Relaxed structures: amorphous SiO2/HfO2 with an oxide layer of 50% Ti and 50% W

Each slab has the added oxide between SiO2 below and HfO2 above. Learned potentials melted, quenched and relaxed it. DFT then relaxed only its middle, for up to 12 steps.

A slab (Hf24O116Si24Ti4W4), relaxed in r2SCAN:
172
Lattice="10.5 0 0 0 10.5 0 0 0 30" pbc="T T F"
O 4.544 0.043 5.437
O 7.251 0.693 5.353
O 0.292 7.362 5.384
O 1.915 9.595 5.509
O 9.718 9.804 5.469
O 3.735 7.748 5.578
O 5.562 2.706 5.827
O 0.119 4.393 5.802
Si 5.759 1.071 5.99
Si 0.486 8.895 5.954
Si 3.477 9.357 5.959
Si 8.717 0.44 6.085
O 9.642 1.796 6.084
O 4.323 5.068 6.084
Si 0.344 5.976 6.281
Si 3.5 6.407 6.54
Si 5.507 4.121 6.699
Si 10.071 3.192 6.796
O 6.832 5.11 6.831
O 1.92 6.02 6.758
O 9.479 6.137 7.21
O 5.866 0.78 7.587
O 8.721 3.647 7.561
O 0.529 8.757 7.588
O 3.595 9.379 7.588
O 8.28 10.356 7.557
Si 8.234 5.179 7.698
O 0.654 3.058 8.012
O 4.152 6.838 7.967
O 6.113 8.684 7.973
O 5.189 3.599 8.207
Si 6.819 10.139 8.24
Si 4.563 8.34 8.392
O 0.574 0.648 8.584
Si 0.458 9.596 8.96
O 7.867 5.723 9.17
Si 0.571 2.094 9.304
Si 5.21 3.311 9.798
O 9.616 9.289 9.791
O 6.907 10.237 9.837
O 4.385 8.565 9.947
O 1.706 9.215 9.917
O 4.168 2.145 10.272
O 9.778 2.052 10.323
O 1.717 2.668 10.283
O 6.62 2.767 10.436
O 4.946 4.736 10.542
O 9.569 4.564 10.741
Si 8.497 5.771 10.667
O 9.49 6.993 10.984
Si 9.552 8.574 11.247
Si 2.866 2.064 11.256
Si 6.991 9.953 11.422
Si 9.586 3.155 11.484
Si 4.475 8.449 11.542
Si 1.824 9.547 11.507
O 2.295 0.598 11.668
O 7.216 5.657 11.658
Si 5.591 5.542 11.802
O 5.005 7.009 11.93
O 8.106 8.885 11.882
Si 6.937 2.29 11.972
O 5.549 9.552 12.024
O 7.492 0.806 12.083
O 0.358 9.095 12.088
O 3.005 8.669 12.163
O 8.249 3.137 12.41
O 3.195 2.949 12.58
O 0.191 3.094 12.705
O 5.713 2.369 12.989
O 5.097 4.817 13.157
Si 4.507 3.339 13.486
O 10.019 5.697 13.681
W 10.241 4.107 14.216
O 9.855 0.059 14.322
O 3.952 0.485 14.443
O 1.81 6.941 14.915
O 4.234 3.252 15.064
O 8.824 3.766 15.279
O 1.151 4.1 15.314
W 9.666 9.795 15.83
O 9.799 7.905 15.856
O 7.825 9.569 15.973
W 4.444 0.457 16.077
O 1.163 9.4 16.247
O 5.793 1.593 16.439
W 1.165 7.565 16.35
O 4.992 9.266 16.464
Ti 4.85 3.453 16.818
O 6.337 4.395 16.75
O 9.81 0.536 17.167
O 3.166 1.165 17.162
Hf 8.241 4.135 17.234
Ti 6.682 8.766 17.196
O 3.394 4.47 17.296
O 0.174 6.062 17.337
Hf 1.422 4.314 17.36
O 7.181 7.093 17.471
O 2.561 7.291 17.542
O 10.136 3.274 17.585
O 7.768 2.797 18.593
O 7.208 9.6 18.698
Hf 10.329 1.595 18.781
O 1.712 2.806 18.809
O 4.923 2.759 18.804
O 5.09 7.894 18.942
O 8.5 5.216 18.967
O 1.435 0.328 19.187
O 5.033 0.309 19.167
O 1.561 5.34 19.19
O 5.109 5.448 19.242
Hf 3.278 1.401 19.285
Hf 3.415 6.613 19.259
Ti 6.731 1.308 19.437
Ti 10.231 6.44 19.355
Hf 6.801 6.711 19.46
O 0.826 7.834 19.561
O 8.586 0.825 19.666
O 8.819 7.606 19.723
O 10.202 2.856 20.497
Hf 5.017 9.233 20.518
Hf 8.34 9.43 20.545
Hf 8.384 3.839 20.558
Hf 1.534 3.932 20.625
Hf 4.977 3.942 20.558
O 3.233 8.086 20.608
Hf 1.545 9.38 20.599
O 6.667 2.667 20.806
O 3.254 2.771 20.82
O 6.669 8.075 20.946
O 3.263 0.08 21.005
O 6.848 5.233 21.038
O 3.256 5.3 21.032
O 10.216 5.383 20.983
O 6.648 0.112 21.07
O 10.222 10.091 21.111
O 1.48 4.117 22.706
O 4.98 4.114 22.704
O 8.477 4.117 22.707
O 1.481 9.367 22.703
O 4.978 9.364 22.705
O 8.477 9.366 22.702
O 1.48 1.393 22.899
O 4.979 1.39 22.9
O 8.478 1.393 22.898
O 1.478 6.642 22.898
O 4.979 6.639 22.899
O 8.478 6.641 22.899
Hf 3.228 0.276 23.19
Hf 6.728 0.276 23.19
Hf 10.229 0.279 23.186
Hf 3.227 5.525 23.188
Hf 6.728 5.525 23.19
Hf 10.228 5.527 23.19
Hf 1.48 2.862 24.29
Hf 4.98 2.861 24.288
Hf 8.479 2.861 24.29
Hf 1.48 8.112 24.286
Hf 4.979 8.11 24.288
Hf 8.479 8.112 24.286
O 3.229 1.712 24.717
O 6.729 1.712 24.716
O 10.229 1.714 24.714
O 3.229 4.153 24.661
O 6.726 4.152 24.662
O 10.228 4.155 24.663
O 3.228 6.961 24.713
O 6.729 6.962 24.715
O 10.229 6.965 24.714
O 3.228 9.402 24.662
O 6.729 9.403 24.661
O 10.228 9.405 24.656

A slab (Hf24O116Si24Ti4W4), relaxed in r2SCAN:
172
Lattice="10.5 0 0 0 10.5 0 0 0 30" pbc="T T F"
O 6.674 5.241 5.275
O 9.338 4.465 5.416
O 5.724 2.921 5.519
O 8.583 6.984 5.504
O 5.652 0.36 5.649
O 3.814 4.537 5.73
O 0.122 8.522 5.747
O 7.84 9.416 5.743
O 0.932 2.723 5.792
Si 8.158 5.497 5.904
O 5.369 8.294 5.895
O 1.144 0.239 5.989
Si 5.435 4.437 5.974
O 3.397 1.702 6.082
O 3.029 6.829 6.111
Si 9.041 8.372 6.161
Si 5.002 1.686 6.265
Si 6.322 9.556 6.309
Si 0.051 3.935 6.369
Si 1.845 1.586 6.492
O 1.177 5.092 6.592
O 2.973 9.179 6.636
Si 1.333 9.261 6.593
Si 2.759 5.348 6.693
Si 4.019 7.942 6.727
O 5.596 4.886 7.536
O 8.157 5.403 7.532
O 5.412 1.902 7.81
O 9.838 3.473 7.764
O 8.956 8.503 7.783
O 6.14 9.698 7.927
O 1.737 1.59 8.112
O 4.577 7.365 8.163
O 0.969 8.95 8.15
O 3.217 5.222 8.275
Si 8.679 4.283 8.582
Si 4.744 5.787 8.589
O 9.903 0.354 8.845
Si 9.995 9.21 8.795
O 7.448 3.324 9.041
Si 6.202 2.317 9.17
Si 0.803 1.092 9.365
Si 5.721 10.133 9.417
O 4.193 0.213 9.515
O 6.676 0.901 9.814
O 9.121 4.987 9.954
O 5.317 5.71 10.056
O 1.702 0.028 10.249
O 5.222 3.09 10.212
O 9.878 8.512 10.226
O 0.533 2.305 10.432
O 5.838 8.944 10.508
Si 3.199 0.401 10.787
Si 5.486 4.439 11.056
O 2.982 1.945 11.333
Si 8.406 5.24 11.399
O 6.998 4.508 11.62
O 8.293 6.85 11.585
Si 1.521 2.594 11.713
Si 9.606 7.829 11.658
O 3.844 9.94 11.939
O 0.352 6.797 12.023
Si 5.206 9.001 12.023
O 1.45 4.2 12.059
O 4.428 4.659 12.244
O 9.419 4.651 12.515
O 4.803 7.553 12.627
Si 0.396 5.3 12.686
O 9.303 9.022 12.707
O 6.341 9.732 12.939
O 1.079 1.757 13.048
Ti 4.396 5.948 13.513
Ti 8.024 9.986 13.632
O 8.43 1.154 14.168
O 0.667 5.486 14.276
O 5.848 5.398 14.445
Si 1.622 1.398 14.543
O 2.576 8.024 14.502
O 3.133 5.315 14.612
O 2.693 0.198 14.674
O 2.41 2.795 15.014
O 8.143 3.735 15.168
O 7.927 9.136 15.21
O 0.364 1.061 15.471
W 1.647 4.434 15.502
O 5.009 8.158 15.544
W 3.404 9.132 15.497
Ti 9.297 2.046 15.578
O 5.007 0.238 15.771
W 6.855 4.686 15.839
O 5.432 3.246 15.861
O 0.117 3.566 15.889
O 7.54 6.407 15.978
Ti 6.792 8.105 16.103
W 4.909 1.723 16.734
O 8.561 1.65 17.093
O 2.103 5.029 17.112
O 2.692 8.905 17.092
O 3.26 1.738 17.394
O 6.918 4.574 17.649
O 6.881 8.562 17.785
O 6.09 1.566 18.007
O 1.18 6.927 19.017
Hf 8.046 1.624 19.094
O 9.221 3.422 19.111
O 3.92 3.592 19.134
O 3.721 6.882 19.094
O 9.194 10.319 19.11
O 1.41 10.477 19.121
O 1.424 3.279 19.158
Hf 2.382 5.148 19.244
O 3.907 10.265 19.179
O 8.72 6.85 19.307
Hf 2.421 8.642 19.273
Hf 2.619 1.619 19.432
Hf 7.889 4.92 19.485
Hf 7.856 8.825 19.52
O 6.87 0.182 20.019
O 6.881 3.05 20.059
O 6.172 5.414 20.407
Hf 10.365 6.898 20.622
O 6.19 8.371 20.583
Hf 0.024 3.323 20.689
Hf 5.086 3.573 20.678
Hf 4.853 6.881 20.716
Hf 5.094 10.205 20.707
Hf 0.017 10.428 20.678
O 1.025 5.164 20.794
O 1.042 8.627 20.823
O 1.227 1.617 21.02
O 4.084 1.649 21.028
O 9.135 1.626 21.046
O 3.678 8.616 21.145
O 9.034 5.068 21.185
O 3.693 5.159 21.169
O 9.06 8.659 21.193
O 4.947 3.376 22.811
O 10.198 3.39 22.817
O 4.954 6.871 22.819
O 10.206 6.895 22.828
O 4.953 10.373 22.816
O 10.204 10.381 22.82
O 2.417 3.379 23.004
O 7.67 3.385 23.011
O 2.424 6.882 23.016
O 7.676 6.884 23.023
O 2.423 10.379 23.013
O 7.673 10.38 23.016
Hf 3.534 1.63 23.293
Hf 8.783 1.635 23.297
Hf 3.538 5.128 23.294
Hf 8.788 5.134 23.307
Hf 3.539 8.63 23.299
Hf 8.792 8.634 23.311
Hf 0.95 3.383 24.401
Hf 6.196 3.378 24.399
Hf 0.956 6.884 24.411
Hf 6.201 6.877 24.407
Hf 0.95 10.383 24.405
Hf 6.199 10.378 24.404
O 2.093 1.633 24.823
O 4.898 1.629 24.77
O 7.34 1.631 24.822
O 10.149 1.642 24.771
O 2.1 5.129 24.822
O 4.902 5.122 24.773
O 7.345 5.127 24.832
O 10.157 5.138 24.781
O 2.099 8.634 24.828
O 4.904 8.626 24.777
O 7.345 8.631 24.834
O 10.155 8.642 24.792

A slab (Hf24O116Si24Ti4W4), relaxed in r2SCAN:
172
Lattice="10.5 0 0 0 10.5 0 0 0 30" pbc="T T F"
O 9.456 5.36 5.358
O 6.75 5.894 5.379
O 4.896 7.964 5.354
O 4.37 0.25 5.654
O 1.628 4.806 5.74
O 0.571 7.324 5.654
O 4.18 5.397 5.812
O 2.514 9.02 5.755
Si 5.356 6.507 5.973
O 6.089 2.103 6.121
O 3.513 2.834 6.099
Si 0.357 5.767 6.093
Si 4.083 9.208 6.078
O 0.042 10.028 6.108
Si 8.049 5.33 6.184
Si 1.043 8.726 6.314
Si 3.06 4.377 6.413
Si 4.574 1.642 6.472
O 7.927 3.803 6.693
O 8.487 1.21 6.89
Si 7.349 2.369 7.101
Si 9.803 0.37 7.312
O 8.207 6.273 7.505
O 5.62 6.753 7.555
O 0.142 5.611 7.714
O 4.476 9.098 7.659
O 1.114 8.47 7.907
O 0.369 1.413 8.017
O 2.906 4.525 8.036
O 4.504 1.344 8.077
O 9.441 9.755 8.441
Si 4.758 7.742 8.493
O 6.78 2.412 8.637
Si 9.351 6.058 8.619
O 3.315 7.041 8.659
Si 0.017 8.71 9.065
Si 2.884 5.619 9.221
Si 5.442 1.761 9.307
O 9.625 7.408 9.417
Si 0.408 1.918 9.604
O 8.813 4.905 9.622
O 5.496 7.933 9.902
O 1.507 5.805 10.03
O 9.41 1.534 10.108
O 0.651 3.456 10.139
O 4.529 2.722 10.221
O 5.907 0.574 10.299
O 3.969 5.259 10.339
O 0.901 8.972 10.387
O 1.498 1.147 10.547
O 6.401 4.407 10.46
Si 4.906 4.119 10.927
Si 7.917 4.596 10.934
Si 0.907 4.756 11.104
O 3.463 8.888 11.22
Si 4.937 8.253 11.383
Si 8.981 1.771 11.654
O 8.366 3.263 11.749
Si 1.888 8.792 11.658
Si 6.351 0.302 11.826
O 10.127 5.449 11.803
O 7.714 5.848 11.961
O 7.903 0.65 12.074
O 6.037 9.24 12.08
Si 1.332 1.079 12.185
O 9.491 8.203 12.284
O 1.899 4.57 12.402
O 4.971 6.995 12.416
O 4.654 4.026 12.522
O 1.757 7.41 12.489
O 10.325 1.605 12.554
O 1.575 10.051 12.632
O 5.513 1.17 12.913
W 9.101 6.693 12.942
O 2.399 1.993 12.987
Ti 3.2 3.525 13.506
Ti 1.611 6.206 13.851
Ti 5.88 7.164 13.984
O 7.707 7.223 14.085
O 10.309 6.234 14.273
Si 5.676 1.692 14.428
O 6.918 2.675 14.746
O 5.22 8.612 14.734
O 4.474 2.758 14.83
O 2.675 4.775 14.804
O 5.281 5.888 15.216
O 2.168 7.126 15.241
O 5.669 0.482 15.504
Hf 6.028 4.088 15.833
O 8.041 5.084 15.772
O 3.05 10.211 15.91
W 4.662 9.559 16.293
Hf 3.374 6.048 16.421
O 3.989 7.935 16.895
O 9.944 3.405 17.1
O 4.377 4.238 17.097
O 0.817 9.07 17.148
O 6.512 8.711 17.21
W 8.87 4.8 17.314
O 10.109 6.187 17.42
O 7.068 3.775 17.537
O 2 1.858 17.887
Hf 2.256 10.361 17.875
O 4.525 10.391 17.977
O 2.401 5.507 18.117
Ti 10.4 7.954 18.127
Hf 3.193 3.409 18.543
O 7.869 6.264 18.557
O 8.485 1.353 18.785
O 5.353 6.958 18.812
W 6.872 7.997 18.765
O 8.766 8.692 18.795
O 4.998 2.247 18.948
Hf 10.488 2.251 19.01
O 0.646 0.194 19.199
Hf 6.968 2.721 19.272
O 8.899 3.927 19.282
O 1.113 7.766 19.478
O 1.189 3.746 19.567
O 3.039 9.732 19.717
O 6.56 9.418 19.902
Hf 4.684 0.539 20.138
Hf 1.634 5.723 20.104
O 3.583 4.409 20.194
Hf 8.531 0.021 20.358
O 6.53 4.331 20.404
Hf 8.325 5.497 20.445
Hf 4.967 5.776 20.442
O 6.704 1.328 20.796
O 10.186 6.146 20.755
Hf 1.265 9.545 20.756
O 3.262 1.575 20.878
O 9.916 1.627 20.868
O 3.21 6.826 20.888
O 6.824 6.887 20.865
O 9.9 9.264 21.085
O 1.412 0.298 22.49
O 4.922 0.298 22.491
O 8.413 0.296 22.494
O 1.412 5.548 22.49
O 4.919 5.549 22.492
O 8.413 5.545 22.494
O 1.412 2.821 22.683
O 4.915 2.823 22.685
O 8.412 2.821 22.691
O 1.414 8.073 22.682
O 4.917 8.073 22.686
O 8.415 8.072 22.688
Hf 3.164 1.709 22.974
Hf 6.663 1.706 22.979
Hf 10.162 1.706 22.977
Hf 3.165 6.959 22.974
Hf 6.665 6.956 22.978
Hf 10.163 6.957 22.976
Hf 1.413 4.293 24.072
Hf 4.914 4.292 24.074
Hf 8.413 4.292 24.077
Hf 1.416 9.543 24.073
Hf 4.918 9.543 24.075
Hf 8.416 9.542 24.077
O 3.165 0.335 24.443
O 10.164 0.334 24.449
O 3.163 5.585 24.444
O 10.162 5.585 24.448
O 6.664 0.333 24.453
O 3.162 3.145 24.498
O 6.661 3.142 24.505
O 10.164 3.144 24.502
O 6.663 5.583 24.451
O 3.165 8.395 24.499
O 6.666 8.392 24.504
O 10.167 8.394 24.5

A slab (Hf24O116Si24Ti4W4), relaxed in r2SCAN:
172
Lattice="10.5 0 0 0 10.5 0 0 0 30" pbc="T T F"
O 3.771 7.743 5.297
O 9.585 5.311 5.401
O 9.465 2.635 5.524
O 9.933 0.17 5.576
O 1.26 6.575 5.574
O 5.697 9.625 5.578
O 1.648 9.165 5.675
O 7.476 1.032 5.938
Si 2.315 7.725 5.994
O 9.752 8.157 5.954
Si 10.224 6.617 6.139
O 6.062 6.858 6.069
Si 5.131 8.196 6.084
Si 9.016 1.282 6.292
O 4.958 1.707 6.275
Si 9.757 3.975 6.329
Si 0.182 9.459 6.291
Si 6.038 0.501 6.401
O 5.662 4.224 6.643
O 0.708 3.971 7.046
Si 4.71 3.021 7.213
O 3.136 3.356 7.241
Si 5.891 5.716 7.243
O 8.655 4.036 7.518
O 2.402 7.455 7.604
O 9.818 6.382 7.711
O 4.741 8.423 7.655
O 9.345 1.273 7.912
O 0.458 9.829 7.867
O 6.136 0.165 7.961
Si 1.774 3.389 8.111
O 4.539 5.926 8.134
O 7.151 5.95 8.232
Si 8.667 5.42 8.352
Si 3.788 7.325 8.411
O 1.317 1.88 8.542
Si 0.189 0.711 8.701
O 5.104 2.772 8.757
O 2.053 4.256 9.457
Si 6.28 10.469 9.527
O 9.127 4.986 9.845
O 3.381 7.772 9.895
O 7.392 9.455 10.104
O 4.901 9.854 10.068
O 10.242 0.54 10.22
O 6.647 1.398 10.227
Si 5.483 2.52 10.304
Si 3.568 9.19 10.639
O 2.492 10.427 10.59
O 4.312 1.795 11.13
O 5.845 3.85 11.131
Si 2.075 4.13 11.096
Si 9.551 4.403 11.306
O 1.946 2.532 11.438
O 9.352 2.761 11.474
Si 2.876 1.22 11.553
Si 9.697 1.16 11.61
O 0.637 4.735 11.589
O 3.461 4.789 11.721
Si 7.599 9.396 11.719
O 8.067 7.873 11.956
O 8.513 0.162 12.126
O 6.019 6.157 12.235
O 3.697 8.734 12.188
Si 5.067 4.779 12.252
O 8.557 5.231 12.294
Si 7.575 6.476 12.641
O 6.218 9.628 12.63
O 0.363 0.839 12.693
O 3.025 0.574 13.055
W 4.629 9.59 13.577
O 5.175 4.296 13.777
O 0.169 7.221 13.977
Ti 1.302 0.697 14.192
O 7.831 6.837 14.245
O 1.624 2.499 14.508
O 4.766 8.287 14.639
O 4.922 0.494 14.712
O 9.733 4.973 14.93
O 2.145 9.547 15.016
W 9.492 6.71 15.116
O 10.429 0.472 15.361
O 7.719 0.71 15.551
O 7.375 4.293 15.669
Ti 5.522 4.398 15.652
O 3.466 4.412 15.835
Ti 6.004 1.053 16.104
W 2.073 3.362 16.071
O 10.169 8.365 16.188
Si 9.152 0.937 16.273
O 5.48 2.734 16.408
W 1.378 8.836 16.535
O 9.319 2.51 16.587
O 0.802 4.323 16.723
Ti 8.822 4.258 16.668
O 5.575 5.736 16.91
O 9.197 6.211 17.022
O 2.159 7.362 17.09
O 2.404 2.01 17.176
O 5.652 0.259 17.633
O 9.227 0.181 17.685
O 1.659 10.072 17.764
O 8.175 4.428 18.501
Hf 5.457 6.198 18.774
O 3.67 5.133 18.938
O 4.03 7.642 19.048
Hf 2.151 1.3 19.135
O 3.97 2.438 19.127
O 0.394 2.458 19.091
O 0.529 5.196 19.106
Hf 9.222 6.187 19.136
O 7.335 7.203 19.104
O 0.309 7.69 19.058
O 7.421 1.885 19.29
Hf 2.134 6.418 19.32
Hf 9.368 1.077 19.439
Hf 5.481 1.096 19.452
O 3.585 0.035 19.854
O 0.728 0.152 20.114
O 5.849 4.766 20.199
O 8.857 9.877 20.395
Hf 7.516 3.579 20.477
O 5.934 9.906 20.451
Hf 0.46 3.812 20.632
Hf 3.917 3.82 20.573
Hf 0.216 8.845 20.649
Hf 4.099 8.805 20.645
Hf 7.378 8.508 20.653
O 9.114 4.863 20.771
O 2.198 5.035 20.929
O 2.193 2.431 21.003
O 2.168 7.849 20.961
O 9.225 2.346 21.117
O 5.645 2.39 21.122
O 9.163 7.465 21.092
O 5.633 7.477 21.159
O 0.417 3.505 22.746
O 3.923 3.504 22.74
O 7.422 3.505 22.743
O 0.422 8.756 22.756
O 3.924 8.757 22.756
O 7.426 8.759 22.757
O 0.422 0.978 22.943
O 3.922 0.977 22.942
O 0.424 6.23 22.944
O 3.923 6.23 22.939
O 7.423 6.232 22.945
O 7.422 0.978 22.95
Hf 2.172 2.094 23.226
Hf 5.672 2.093 23.228
Hf 9.171 2.096 23.232
Hf 2.174 7.347 23.237
Hf 5.673 7.348 23.236
Hf 9.174 7.348 23.238
Hf 0.422 4.758 24.33
Hf 3.922 4.757 24.325
Hf 7.421 4.757 24.328
Hf 0.422 10.012 24.339
Hf 3.922 10.011 24.34
Hf 7.422 10.01 24.343
O 2.173 3.466 24.695
O 5.671 3.463 24.697
O 9.169 3.465 24.703
O 2.172 8.718 24.71
O 5.674 8.715 24.712
O 9.175 8.717 24.713
O 2.172 0.661 24.761
O 5.669 0.658 24.764
O 9.173 0.66 24.764
O 2.174 5.906 24.758
O 5.67 5.904 24.757
O 9.172 5.905 24.758

A slab (Hf24O116Si24Ti4W4), relaxed in r2SCAN:
172
Lattice="10.5 0 0 0 10.5 0 0 0 30" pbc="T T F"
O 0.125 0.099 5.28
O 0.422 7.996 5.338
O 2.744 9.601 5.487
O 8.546 9.056 5.584
O 8.246 1.367 5.705
Si 1.164 9.407 5.746
O 8.871 6.288 5.848
O 7.656 3.997 5.889
Si 9.131 0.048 5.987
Si 9.46 7.758 6.068
O 4.395 0.877 6.437
O 6.388 6.367 6.424
O 4.925 8.612 6.502
Si 7.702 5.45 6.623
Si 7.792 2.586 6.694
Si 3.871 9.848 6.672
O 3.899 6.18 7.145
O 3.931 3.467 7.248
Si 5.206 7.167 7.185
O 6.352 2.299 7.348
O 1.158 9.436 7.358
Si 4.771 2.083 7.48
O 9.299 10.493 7.617
O 9.624 7.905 7.703
O 8.867 2.793 7.906
Si 3.706 4.853 8.08
O 7.91 5.144 8.229
Si 10.282 9.322 8.164
O 3.472 9.816 8.26
O 2.251 5.004 8.779
O 5.641 7.363 8.75
O 4.45 1.598 8.993
Si 8.786 3.986 9.017
O 4.951 4.874 9.149
O 10.252 4.583 9.342
O 10.39 9.518 9.758
Si 3.253 9.629 9.815
Si 5.376 6.247 9.932
Si 1.202 4.801 9.983
O 2.67 8.166 10.056
Si 4.981 1.121 10.445
O 8.193 3.536 10.41
O 2.144 0.089 10.507
O 4.691 10.017 10.491
O 6.491 1.624 10.592
O 0.113 1.532 10.889
O 1.342 6.133 10.882
O 6.694 6.187 10.856
Si 0.555 10.466 10.891
O 1.628 3.607 10.986
O 4.139 6.396 10.986
Si 2.659 7.018 11.176
Si 7.253 2.753 11.446
O 4.248 1.721 11.758
Si 0.9 2.524 11.92
O 6.451 3.957 12.201
Si 6.922 5.517 12.313
O 0.226 9.988 12.388
O 8.039 1.937 12.576
O 8.494 5.685 12.715
O 2.492 7.502 12.698
O 1.961 1.797 12.909
Si 3.427 1.163 13.024
O 10.331 3.127 12.965
O 3.426 10.07 13.273
O 5.904 6.228 13.407
O 9.389 8.016 13.454
Si 9.082 2.414 13.708
Si 9.294 6.482 13.908
Ti 2.7 8.607 14.079
Ti 10.05 9.588 14.095
O 4.193 1.686 14.389
O 9.364 1.082 14.584
O 8.46 3.595 14.625
O 0.261 6.019 14.558
O 1.117 9.083 14.829
O 3.723 4.977 15.004
W 5.172 6.029 15.131
O 8.347 6.313 15.209
O 3.842 7.731 15.219
O 6.296 4.669 15.524
O 8.862 9.415 15.636
O 6.47 1.167 15.837
O 6.223 7.513 15.976
W 4.716 1.209 16.087
Si 0.3 6.025 16.22
W 8.112 4.418 16.293
O 2.59 0.72 16.385
Hf 8.541 0.716 16.636
O 9.919 4.676 16.631
Hf 8.194 7.818 16.838
O 10.136 7.319 16.876
O 4.717 10.054 16.857
O 10.425 1.052 17.046
O 4.468 2.737 16.976
O 1.722 5.862 17.007
O 7.903 2.857 17.096
Hf 3.221 4.442 17.106
O 4.577 6.007 17.07
Hf 4.681 8.086 17.293
O 7.547 5.771 17.429
O 1.729 3.047 17.574
O 7.542 9.693 17.649
W 1.652 1.272 17.836
O 3.375 7.953 18.815
O 3.149 1.088 18.925
O 8.453 7.601 18.944
O 5.93 7.88 18.852
O 8.415 1.131 19.041
O 3.145 4.841 19.027
O 5.984 1.105 19.126
O 5.843 4.252 19.122
O 0.723 0.416 19.291
O 8.247 4.265 19.339
Hf 1.902 6.615 19.346
Ti 7.169 10.116 19.434
Hf 7.046 6.017 19.47
Ti 6.968 2.746 19.673
O 0.874 8.238 19.886
O 0.189 5.855 20.044
O 0.344 2.782 20.442
Hf 9.855 1.08 20.515
Hf 9.636 7.794 20.527
Hf 4.336 0.976 20.57
Hf 4.392 4.383 20.601
Hf 4.53 8.073 20.59
Hf 9.682 4.287 20.68
O 5.832 9.701 20.683
O 5.534 6.205 20.796
O 8.618 9.697 20.831
O 5.726 2.703 20.997
O 2.989 6.375 21.035
O 8.325 2.579 21.125
O 3.249 2.709 21.093
O 8.324 6.184 21.111
O 3.327 9.716 21.093
O 4.32 0.95 22.715
O 9.572 0.951 22.727
O 4.32 4.457 22.72
O 9.571 4.454 22.728
O 4.319 7.95 22.717
O 9.573 7.948 22.727
O 1.793 0.95 22.913
O 7.045 0.951 22.917
O 1.791 4.454 22.907
O 7.046 4.452 22.917
O 1.79 7.947 22.913
O 7.044 7.952 22.919
Hf 2.909 2.703 23.195
Hf 8.162 2.701 23.207
Hf 2.911 6.201 23.2
Hf 8.162 6.203 23.211
Hf 2.908 9.699 23.197
Hf 8.16 9.702 23.209
Hf 0.327 0.95 24.308
Hf 5.57 0.95 24.302
Hf 0.328 4.45 24.309
Hf 5.574 4.452 24.305
Hf 0.325 7.949 24.311
Hf 5.57 7.951 24.305
O 1.475 2.703 24.724
O 4.277 2.702 24.669
O 6.719 2.701 24.729
O 9.532 2.701 24.682
O 1.474 6.196 24.731
O 4.276 6.21 24.678
O 6.718 6.2 24.733
O 9.53 6.207 24.688
O 1.475 9.698 24.73
O 4.277 9.702 24.67
O 6.719 9.702 24.733
O 9.533 9.703 24.68
